Relaxed structures: P-3m1 PdTe2(0001) on Fm-3m Au(110)

4 cells of PdTe2(0001) on 5 of Au(110), with [11-20] along [001]; the film is strained by +3.5% and +1.4% in the plane and −2.9% along its normal. The learned potential PET-MAD placed the film on the substrate, for up to three pairs of terminations. DFT then relaxed up to 6 Å on each side of the interface, with the rest of the substrate held and the rest of the film rigid, and the same atoms of each slab alone.

The interface (40 Au, 12 Pd and 24 Te atoms), relaxed in r2SCAN+rVV10:
76
Lattice="0 4.1116 0 -14.5368 0 0 0 0 38.4" pbc="T T F"
Au -13.077 2.052 6.737
Au -10.17 2.052 6.737
Au -7.262 2.052 6.737
Au -4.355 2.052 6.737
Au -1.448 2.052 6.737
Au -14.532 4.108 7.996
Au -11.625 4.108 7.996
Au -8.718 4.108 7.996
Au -5.81 4.108 7.996
Au -2.903 4.108 7.996
Au -13.079 2.054 9.58
Au -10.172 2.054 9.58
Au -7.264 2.054 9.58
Au -4.357 2.054 9.58
Au -1.45 2.054 9.58
Au -14.535 0.001 10.994
Au -11.628 0.001 10.994
Au -8.721 0.001 10.994
Au -5.813 0.001 10.994
Au -2.906 0.001 10.994
Au -13.101 2.057 12.481
Au -10.192 2.057 12.461
Au -7.298 2.056 12.456
Au -4.375 2.057 12.456
Au -1.442 2.056 12.46
Au -11.664 0.001 13.868
Au -5.863 0 13.866
Au -2.921 0 13.871
Au -8.757 4.111 13.913
Au -0.009 4.111 13.937
Au -10.171 2.054 15.386
Au -7.319 2.054 15.401
Au -4.419 2.055 15.354
Au -1.52 2.055 15.376
Au -13.222 2.054 15.485
Au -11.678 4.11 16.595
Au -5.883 0 16.695
Au -2.976 4.111 16.709
Au -8.763 4.105 16.87
Au -0.15 4.108 16.91
Te -8.33 2.035 18.875
Te -0.888 2.035 18.887
Te -4.472 4.092 19.025
Te -11.793 4.091 19.19
Pd -3.305 2.035 20.331
Pd -14.217 4.092 20.348
Pd -6.956 4.094 20.298
Pd -10.58 2.035 20.415
Te -2.053 4.09 21.632
Te -13.026 2.037 21.745
Te -5.737 2.038 21.667
Te -9.288 4.091 21.665
Te -8.172 2.034 24.01
Te -0.904 2.034 24.01
Te -11.806 4.09 24.01
Te -4.538 4.09 24.01
Pd -10.584 2.036 25.322
Pd -3.315 2.036 25.322
Pd -14.218 4.091 25.322
Pd -6.949 4.091 25.322
Te -12.992 2.037 26.634
Te -5.724 2.037 26.634
Te -9.358 4.093 26.634
Te -2.089 4.093 26.634
Te -8.127 2.03 29.025
Te -0.859 2.03 29.025
Te -11.761 4.086 29.025
Te -4.493 4.086 29.025
Pd -10.533 2.031 30.32
Pd -3.265 2.031 30.32
Pd -14.168 4.087 30.32
Pd -6.899 4.087 30.32
Te -12.938 2.03 31.627
Te -5.669 2.03 31.627
Te -9.303 4.086 31.627
Te -2.035 4.086 31.627

The strained slab of P-3m1 PdTe2(0001) alone (12 Pd and 24 Te atoms), relaxed in r2SCAN+rVV10:
36
Lattice="0 4.1116 0 -14.5368 0 0 0 0 25.92" pbc="T T F"
Te -8.231 2.032 6.662
Te -0.963 2.032 6.663
Te -11.868 4.088 6.659
Te -4.599 4.088 6.657
Pd -10.64 2.032 7.963
Pd -3.372 2.032 7.963
Pd -14.274 4.088 7.967
Pd -7.004 4.088 7.966
Te -13.048 2.032 9.258
Te -5.779 2.032 9.258
Te -9.414 4.088 9.257
Te -2.147 4.088 9.257
Te -8.174 2.03 11.647
Te -0.905 2.03 11.647
Te -11.808 4.086 11.647
Te -4.539 4.086 11.647
Pd -10.585 2.032 12.959
Pd -3.317 2.032 12.959
Pd -14.22 4.088 12.959
Pd -6.951 4.088 12.959
Te -12.994 2.033 14.27
Te -5.725 2.033 14.27
Te -9.359 4.089 14.27
Te -2.091 4.089 14.27
Te -8.129 2.026 16.662
Te -0.86 2.026 16.662
Te -11.763 4.082 16.662
Te -4.495 4.082 16.662
Pd -10.535 2.027 17.957
Pd -3.267 2.027 17.957
Pd -14.169 4.083 17.957
Pd -6.901 4.083 17.957
Te -12.939 2.027 19.263
Te -5.671 2.027 19.263
Te -9.305 4.082 19.263
Te -2.037 4.082 19.263
